Relaxed structures: P4/nmm ZrS(001) on Fm-3m Cu(111)

5 cells of ZrS(001) on 12 of Cu(111), with [110] along [10-1]; the film is strained by +3.3% and −0.6% in the plane and −1.7% along its normal. The learned potential PET-MAD placed the film on the substrate, for up to three pairs of terminations. DFT then relaxed up to 6 Å on each side of the interface, with the rest of the substrate held and the rest of the film rigid, and the same atoms of each slab alone.

The interface (72 Cu, 30 S and 30 Zr atoms), relaxed in r2SCAN+rVV10:
132
Lattice="5.0479 0 0 -2.5239 13.1148 0 0 0 40.32" pbc="T T F"
Cu 1.262 0.724 6.843
Cu 3.787 0.724 6.843
Cu 0.001 2.909 6.843
Cu 2.524 2.909 6.843
Cu 1.262 5.095 6.843
Cu 3.787 5.095 6.843
Cu 0.001 7.281 6.843
Cu 2.524 7.281 6.843
Cu -1.261 9.467 6.843
Cu 1.262 9.467 6.843
Cu 0.001 11.653 6.843
Cu 2.524 11.653 6.843
Cu 0 1.452 8.87
Cu 2.524 1.452 8.87
Cu 1.262 3.638 8.87
Cu 3.786 3.638 8.87
Cu 0 5.823 8.87
Cu 2.524 5.823 8.87
Cu -1.262 8.009 8.87
Cu 1.262 8.009 8.87
Cu 0 10.195 8.87
Cu 2.524 10.195 8.87
Cu -1.262 12.381 8.87
Cu 1.262 12.381 8.87
Cu 0.005 0.002 10.903
Cu 2.529 0.002 10.903
Cu 1.267 2.188 10.903
Cu 3.791 2.188 10.903
Cu 0.005 4.374 10.903
Cu 2.529 4.374 10.903
Cu -1.257 6.559 10.903
Cu 1.267 6.559 10.903
Cu 0.005 8.745 10.903
Cu 2.529 8.745 10.903
Cu -1.257 10.931 10.903
Cu 1.267 10.931 10.903
Cu 3.789 5.087 12.946
Cu 0.001 7.29 12.949
Cu -1.259 9.464 12.945
Cu 1.266 9.486 12.929
Cu 0.005 11.669 12.948
Cu 2.526 11.668 12.948
Cu 1.266 0.741 12.965
Cu 3.789 0.741 12.952
Cu 0.002 2.921 12.961
Cu 2.529 2.922 12.963
Cu 1.266 5.11 12.958
Cu 2.53 7.29 12.95
Cu -0.005 1.456 15.017
Cu 2.53 1.455 15.016
Cu 1.262 3.648 15.017
Cu 3.786 3.63 15.046
Cu -0.021 5.817 14.988
Cu 2.546 5.816 14.985
Cu -1.26 7.977 15.028
Cu 1.263 8.04 14.965
Cu -0.008 10.181 14.971
Cu 2.535 10.182 14.971
Cu -1.261 12.366 15.005
Cu 1.263 12.399 14.987
Cu 1.266 6.56 16.89
Cu 1.267 10.926 16.931
Cu 1.264 2.154 17.022
Cu -0.001 8.723 17.049
Cu 2.534 8.723 17.043
Cu -1.258 10.87 17.047
Cu 3.787 2.215 17.093
Cu -0.002 4.391 17.088
Cu 2.531 4.393 17.083
Cu 0.007 13.094 17.054
Cu 2.523 13.095 17.056
Cu 3.789 6.54 17.181
S 1.254 3.582 19.226
S 3.789 1.236 19.313
S -1.265 11.722 19.252
S 1.255 8.955 19.386
Zr 1.267 6.105 19.528
S -1.259 6.588 19.561
Zr 3.776 3.933 19.72
Zr -1.271 9.281 19.698
Zr 1.259 11.705 19.715
Zr 1.267 1.042 19.751
Zr 3.785 1.085 21.887
Zr 1.264 3.869 21.865
Zr 1.259 9.254 21.95
Zr -1.266 11.622 21.908
Zr 3.783 6.124 22.032
S 1.26 6.511 22.259
S -1.264 8.949 22.321
S 1.261 1.183 22.36
S 3.788 3.626 22.377
S 1.259 11.723 22.431
S 3.785 1.17 24.688
S 1.261 3.793 24.688
S 3.785 6.416 24.688
S 1.261 9.039 24.688
S -1.263 11.662 24.688
Zr 1.262 1.172 25.239
Zr 3.786 3.795 25.239
Zr 1.262 6.418 25.239
Zr -1.262 9.041 25.239
Zr 1.262 11.664 25.239
Zr 3.783 1.171 27.351
Zr 1.259 3.794 27.351
Zr 3.783 6.417 27.351
Zr 1.259 9.04 27.351
Zr -1.265 11.663 27.351
S 1.258 1.168 27.9
S 3.783 3.791 27.9
S 1.258 6.414 27.9
S -1.265 9.037 27.9
S 1.258 11.66 27.9
S 3.781 1.155 30.196
S 1.257 3.778 30.196
S 3.781 6.401 30.196
S 1.257 9.024 30.196
S -1.267 11.647 30.196
Zr 1.258 1.156 30.862
Zr 3.782 3.779 30.862
Zr 1.258 6.402 30.862
Zr -1.266 9.025 30.862
Zr 1.258 11.648 30.862
Zr 3.772 1.153 32.818
Zr 1.248 3.776 32.818
Zr 3.772 6.399 32.818
Zr 1.248 9.022 32.818
Zr -1.276 11.645 32.818
S 1.248 1.15 33.519
S 3.772 3.773 33.519
S 1.248 6.396 33.519
S -1.276 9.019 33.519
S 1.248 11.642 33.519

The strained slab of P4/nmm ZrS(001) alone (30 S and 30 Zr atoms), relaxed in r2SCAN+rVV10:
60
Lattice="5.0479 0 0 -2.5239 13.1148 0 0 0 28" pbc="T T F"
S 3.778 1.239 6.839
S 1.254 3.862 6.839
S 3.778 6.485 6.839
S 1.254 9.108 6.839
S -1.27 11.731 6.839
Zr 1.254 1.242 7.539
Zr 3.778 3.865 7.539
Zr 1.254 6.487 7.539
Zr -1.27 9.11 7.539
Zr 1.254 11.734 7.54
Zr 3.779 1.227 9.551
Zr 1.255 3.85 9.551
Zr 3.78 6.473 9.551
Zr 1.256 9.096 9.551
Zr -1.269 11.719 9.551
S 1.255 1.228 10.122
S 3.779 3.851 10.122
S 1.256 6.474 10.122
S -1.268 9.097 10.122
S 1.255 11.72 10.122
S 3.779 1.236 12.4
S 1.255 3.859 12.4
S 3.779 6.482 12.4
S 1.255 9.105 12.4
S -1.269 11.728 12.4
Zr 1.256 1.238 12.952
Zr 3.78 3.861 12.952
Zr 1.256 6.484 12.952
Zr -1.268 9.107 12.952
Zr 1.256 11.729 12.952
Zr 3.778 1.237 15.063
Zr 1.254 3.86 15.063
Zr 3.778 6.483 15.063
Zr 1.254 9.105 15.063
Zr -1.27 11.729 15.063
S 1.253 1.233 15.612
S 3.777 3.856 15.612
S 1.253 6.479 15.612
S -1.271 9.102 15.612
S 1.253 11.725 15.612
S 3.776 1.22 17.908
S 1.252 3.843 17.908
S 3.776 6.466 17.908
S 1.252 9.089 17.908
S -1.272 11.712 17.908
Zr 1.252 1.221 18.574
Zr 3.776 3.844 18.574
Zr 1.252 6.467 18.574
Zr -1.272 9.09 18.574
Zr 1.252 11.713 18.574
Zr 3.767 1.218 20.53
Zr 1.243 3.841 20.53
Zr 3.767 6.464 20.53
Zr 1.243 9.087 20.53
Zr -1.281 11.71 20.53
S 1.242 1.216 21.231
S 3.766 3.839 21.231
S 1.242 6.462 21.231
S -1.282 9.085 21.231
S 1.242 11.707 21.231
